Relaxed structures from a DFT study of HBr adsorbed on Si(111), with one CH3 on each top Si atom

They can include metastable forms and reference structures, such as a clean host or a free molecule. Learned potentials proposed many of the starting structures, and made any amorphous part.

A slab (BrC9H37Si54), relaxed in r2SCAN+rVV10 with the first 27 atoms held:
101
Lattice="11.531 0 0 -5.7655 9.9862 0 0 0 28" pbc="T T F"
H 1.919 1.111 5
H 5.762 1.111 5
H 9.606 1.111 5
H -0.003 4.44 5
H 3.841 4.44 5
H 7.684 4.44 5
H -1.925 7.769 5
H 1.919 7.769 5
H 5.762 7.769 5
Si 1.922 1.11 6.495
Si 5.766 1.11 6.495
Si 9.609 1.11 6.495
Si 0 4.438 6.495
Si 3.844 4.438 6.495
Si 7.687 4.438 6.495
Si -1.922 7.767 6.495
Si 1.922 7.767 6.495
Si 5.766 7.767 6.495
Si 0 0 7.28
Si 3.844 0 7.28
Si 7.687 0 7.28
Si -1.922 3.329 7.28
Si 1.922 3.329 7.28
Si 5.766 3.329 7.28
Si -3.844 6.657 7.28
Si 0 6.657 7.28
Si 3.844 6.657 7.28
Si -0.001 0 9.629
Si 3.844 0 9.629
Si 7.687 0 9.629
Si -1.923 3.33 9.628
Si 1.922 3.33 9.629
Si 5.766 3.329 9.629
Si 0 6.658 9.629
Si 3.844 6.658 9.629
Si 7.686 6.656 9.628
Si -0.001 2.22 10.412
Si 3.844 2.219 10.413
Si 7.688 2.219 10.416
Si -1.922 5.548 10.414
Si 1.922 5.548 10.415
Si 5.765 5.547 10.416
Si -3.844 8.875 10.412
Si 0.001 8.876 10.415
Si 3.844 8.877 10.415
Si -0.002 2.22 12.76
Si 3.85 2.22 12.762
Si 7.69 2.218 12.766
Si -1.923 5.547 12.764
Si 1.922 5.548 12.764
Si 5.766 5.545 12.767
Si -3.844 8.87 12.761
Si 0.001 8.875 12.765
Si 3.844 8.876 12.765
Si 1.925 1.107 13.534
Si 5.769 1.107 13.556
Si 9.612 1.108 13.559
Si 0 4.439 13.554
Si 3.843 4.438 13.558
Si 7.689 4.437 13.559
Si -1.92 7.765 13.556
Si 1.923 7.766 13.558
Si 5.765 7.765 13.557
C 1.9 1.107 15.445
C 5.766 1.111 15.462
C 9.615 1.111 15.464
C 0.002 4.444 15.458
C 3.842 4.432 15.464
C 7.692 4.438 15.464
C -1.925 7.772 15.462
C 1.923 7.768 15.463
C 5.765 7.762 15.463
H 0.871 0.967 15.784
H 2.274 2.058 15.83
H 0.394 5.385 15.848
H -1.518 8.708 15.849
H 2.511 0.302 15.856
H 6.369 0.291 15.856
H 10.208 0.284 15.858
H 4.753 0.998 15.852
H 8.602 1.008 15.858
H 6.174 2.045 15.852
H 10.032 2.039 15.858
H 0.623 3.638 15.852
H 4.443 3.609 15.853
H 8.3 3.621 15.855
H -1.005 4.309 15.857
H 2.829 4.323 15.856
H 6.681 4.321 15.857
H 4.253 5.363 15.858
H 8.098 5.373 15.853
H 2.527 6.948 15.855
H 6.372 6.942 15.852
H -1.321 6.954 15.858
H 4.753 7.644 15.853
H -2.939 7.659 15.85
H 0.911 7.656 15.855
H 2.333 8.702 15.853
H 6.169 8.695 15.859
H 1.049 1.682 17.715
Br 0.348 2.179 18.852

A slab (BrC9H37Si54), relaxed in r2SCAN+rVV10 with the first 27 atoms held:
101
Lattice="11.531 0 0 -5.7655 9.9862 0 0 0 28" pbc="T T F"
H 1.919 1.111 5
H 5.762 1.111 5
H 9.606 1.111 5
H -0.003 4.44 5
H 3.841 4.44 5
H 7.684 4.44 5
H -1.925 7.769 5
H 1.919 7.769 5
H 5.762 7.769 5
Si 1.922 1.11 6.495
Si 5.766 1.11 6.495
Si 9.609 1.11 6.495
Si 0 4.438 6.495
Si 3.844 4.438 6.495
Si 7.687 4.438 6.495
Si -1.922 7.767 6.495
Si 1.922 7.767 6.495
Si 5.766 7.767 6.495
Si 0 0 7.28
Si 3.844 0 7.28
Si 7.687 0 7.28
Si -1.922 3.329 7.28
Si 1.922 3.329 7.28
Si 5.766 3.329 7.28
Si -3.844 6.657 7.28
Si 0 6.657 7.28
Si 3.844 6.657 7.28
Si -0.001 0 9.629
Si 7.687 0 9.629
Si -1.923 3.329 9.629
Si 1.921 3.329 9.629
Si 5.765 3.328 9.629
Si -3.843 6.658 9.629
Si -0.001 6.658 9.629
Si 3.843 6.658 9.629
Si -1.922 9.985 9.628
Si 0 2.219 10.415
Si 3.843 2.218 10.411
Si 7.687 2.219 10.416
Si -1.921 5.548 10.416
Si 1.921 5.549 10.412
Si 5.767 5.548 10.412
Si -3.844 8.876 10.415
Si 0 8.877 10.416
Si 3.844 8.877 10.415
Si -0.002 2.218 12.765
Si 3.842 2.216 12.76
Si 7.686 2.219 12.766
Si -1.922 5.548 12.767
Si 1.915 5.552 12.761
Si 5.769 5.551 12.761
Si -3.844 8.876 12.765
Si -0.002 8.878 12.766
Si 3.843 8.877 12.765
Si 3.842 4.441 13.532
Si 1.921 1.109 13.556
Si 5.765 1.111 13.559
Si 9.608 1.109 13.558
Si 0 4.436 13.558
Si 7.688 4.437 13.558
Si -1.922 7.767 13.559
Si 1.921 7.769 13.557
Si 5.765 7.767 13.556
C 3.855 4.42 15.443
C 1.921 1.104 15.46
C 5.765 1.111 15.465
C 9.61 1.109 15.464
C 0.009 4.438 15.464
C 7.693 4.439 15.464
C -1.92 7.769 15.465
C 1.924 7.765 15.462
C 5.766 7.76 15.462
H 4.484 3.594 15.783
H 2.843 4.276 15.828
H 6.372 6.94 15.849
H 2.533 0.29 15.853
H 6.361 0.285 15.856
H 10.214 0.288 15.854
H 0.91 0.983 15.852
H 4.753 1.008 15.862
H 8.598 0.997 15.856
H 2.32 2.039 15.857
H 6.184 2.038 15.86
H 10.02 2.042 15.854
H 0.613 3.617 15.854
H 8.299 3.62 15.854
H -1.001 4.326 15.861
H 6.683 4.325 15.862
H 0.42 5.372 15.852
H 4.253 5.35 15.852
H 8.102 5.373 15.853
H 2.529 6.944 15.851
H -1.313 6.951 15.856
H 4.753 7.643 15.853
H -2.932 7.654 15.857
H 0.913 7.652 15.856
H -1.514 8.704 15.855
H 2.334 8.697 15.854
H 6.171 8.693 15.858
H 3.833 3.574 17.744
Br 3.862 2.846 18.967

A slab (BrC9H37Si54), relaxed in r2SCAN+rVV10 with the first 27 atoms held:
101
Lattice="11.531 0 0 -5.7655 9.9862 0 0 0 28" pbc="T T F"
H 1.919 1.111 5
H 5.762 1.111 5
H 9.606 1.111 5
H -0.003 4.44 5
H 3.841 4.44 5
H 7.684 4.44 5
H -1.925 7.769 5
H 1.919 7.769 5
H 5.762 7.769 5
Si 1.922 1.11 6.495
Si 5.766 1.11 6.495
Si 9.609 1.11 6.495
Si 0 4.438 6.495
Si 3.844 4.438 6.495
Si 7.687 4.438 6.495
Si -1.922 7.767 6.495
Si 1.922 7.767 6.495
Si 5.766 7.767 6.495
Si 0 0 7.28
Si 3.844 0 7.28
Si 7.687 0 7.28
Si -1.922 3.329 7.28
Si 1.922 3.329 7.28
Si 5.766 3.329 7.28
Si -3.844 6.657 7.28
Si 0 6.657 7.28
Si 3.844 6.657 7.28
Si -0.001 0 9.629
Si 3.843 0 9.629
Si 7.686 -0.001 9.629
Si -1.922 3.329 9.629
Si 1.922 3.329 9.629
Si 5.764 3.329 9.629
Si -3.844 6.658 9.629
Si 0.001 6.658 9.628
Si 3.842 6.658 9.628
Si 0.001 2.219 10.415
Si 3.844 2.219 10.416
Si 7.687 2.218 10.412
Si -1.92 5.549 10.412
Si 1.923 5.548 10.416
Si 5.765 5.549 10.412
Si -3.844 8.877 10.415
Si -0.001 8.876 10.417
Si 3.843 8.877 10.415
Si 0 2.217 12.765
Si 3.843 2.218 12.766
Si 7.686 2.21 12.761
Si -1.918 5.548 12.761
Si 1.922 5.547 12.767
Si 5.762 5.549 12.761
Si -3.844 8.876 12.765
Si -0.002 8.873 12.768
Si 3.842 8.874 12.765
Si 7.688 4.433 13.532
Si 1.922 1.108 13.558
Si 5.763 1.106 13.557
Si 9.611 1.107 13.556
Si 0.001 4.436 13.556
Si 3.845 4.437 13.558
Si -1.925 7.764 13.561
Si 1.921 7.765 13.559
Si 5.765 7.767 13.556
C 7.695 4.458 15.444
C 1.924 1.11 15.464
C 5.769 1.113 15.463
C 9.608 1.114 15.462
C 0.003 4.439 15.462
C 3.855 4.442 15.465
C -1.926 7.765 15.467
C 1.923 7.767 15.464
C 5.765 7.771 15.461
H 6.175 2.05 15.849
H 10.015 2.05 15.849
H 6.677 4.368 15.83
H 8.121 5.403 15.786
H 2.528 0.29 15.857
H 6.376 0.296 15.855
H 10.214 0.296 15.857
H 0.912 0.998 15.857
H 4.757 0.999 15.857
H 8.595 0.999 15.852
H 2.333 2.045 15.853
H 0.615 3.624 15.853
H 4.46 3.622 15.855
H 8.294 3.641 15.85
H -1.007 4.319 15.857
H 2.845 4.33 15.862
H 0.406 5.376 15.851
H 4.264 5.377 15.852
H -1.327 6.942 15.861
H 2.529 6.948 15.857
H 6.376 6.959 15.857
H -2.938 7.664 15.863
H 0.91 7.653 15.856
H 4.755 7.651 15.855
H -1.509 8.696 15.857
H 2.33 8.701 15.854
H 6.168 8.707 15.852
H 7.463 5.278 17.758
Br 7.307 6.107 18.906

A slab (BrC9H37Si54), relaxed in r2SCAN+rVV10 with the first 27 atoms held:
101
Lattice="11.531 0 0 -5.7655 9.9862 0 0 0 28" pbc="T T F"
H 1.919 1.111 5
H 5.762 1.111 5
H 9.606 1.111 5
H -0.003 4.44 5
H 3.841 4.44 5
H 7.684 4.44 5
H -1.925 7.769 5
H 1.919 7.769 5
H 5.762 7.769 5
Si 1.922 1.11 6.495
Si 5.766 1.11 6.495
Si 9.609 1.11 6.495
Si 0 4.438 6.495
Si 3.844 4.438 6.495
Si 7.687 4.438 6.495
Si -1.922 7.767 6.495
Si 1.922 7.767 6.495
Si 5.766 7.767 6.495
Si 0 0 7.28
Si 3.844 0 7.28
Si 7.687 0 7.28
Si -1.922 3.329 7.28
Si 1.922 3.329 7.28
Si 5.766 3.329 7.28
Si -3.844 6.657 7.28
Si 0 6.657 7.28
Si 3.844 6.657 7.28
Si 7.688 -0.001 9.629
Si -1.921 3.328 9.629
Si 1.922 3.328 9.629
Si 5.767 3.327 9.629
Si -3.842 6.657 9.628
Si 0 6.658 9.628
Si 3.845 6.657 9.628
Si -5.765 9.985 9.629
Si -1.921 9.984 9.628
Si 0.001 2.218 10.415
Si 3.845 2.216 10.411
Si 7.689 2.218 10.415
Si -1.92 5.546 10.415
Si 1.923 5.547 10.411
Si 5.768 5.547 10.411
Si -3.843 8.875 10.416
Si 0.002 8.876 10.416
Si 3.845 8.876 10.415
Si 0.001 2.216 12.765
Si 3.845 2.211 12.76
Si 7.69 2.216 12.765
Si -1.92 5.546 12.765
Si 1.918 5.549 12.76
Si 5.771 5.547 12.759
Si -3.842 8.872 12.766
Si 0.001 8.875 12.766
Si 3.846 8.874 12.765
Si 3.844 4.436 13.529
Si 1.923 1.105 13.556
Si 5.769 1.108 13.559
Si 9.612 1.106 13.557
Si 0.002 4.434 13.556
Si 7.691 4.434 13.556
Si -1.919 7.764 13.558
Si 1.924 7.766 13.557
Si 5.767 7.763 13.558
C 3.866 4.432 15.44
C 1.93 1.103 15.462
C 5.771 1.113 15.465
C 9.618 1.105 15.463
C 0.016 4.436 15.461
C 7.703 4.437 15.461
C -1.915 7.764 15.463
C 1.927 7.763 15.462
C 5.769 7.753 15.464
H 2.54 0.286 15.85
H 0.625 3.616 15.847
H 4.494 3.61 15.793
H 8.318 3.622 15.848
H 2.861 4.302 15.846
H 0.426 5.37 15.849
H 4.275 5.374 15.811
H 8.106 5.374 15.849
H 6.37 0.289 15.856
H 10.222 0.283 15.85
H 0.919 0.984 15.856
H 4.759 1.007 15.86
H 8.607 0.994 15.858
H 2.334 2.038 15.856
H 6.189 2.042 15.856
H 10.03 2.037 15.853
H -0.992 4.32 15.862
H 6.697 4.314 15.866
H -1.309 6.944 15.852
H 2.532 6.942 15.852
H 6.368 6.927 15.851
H -2.926 7.65 15.857
H 0.916 7.649 15.855
H 4.756 7.647 15.857
H -1.507 8.697 15.854
H 2.337 8.695 15.854
H 6.183 8.681 15.861
H 4.345 4.373 17.774
Br 4.749 4.264 19.136
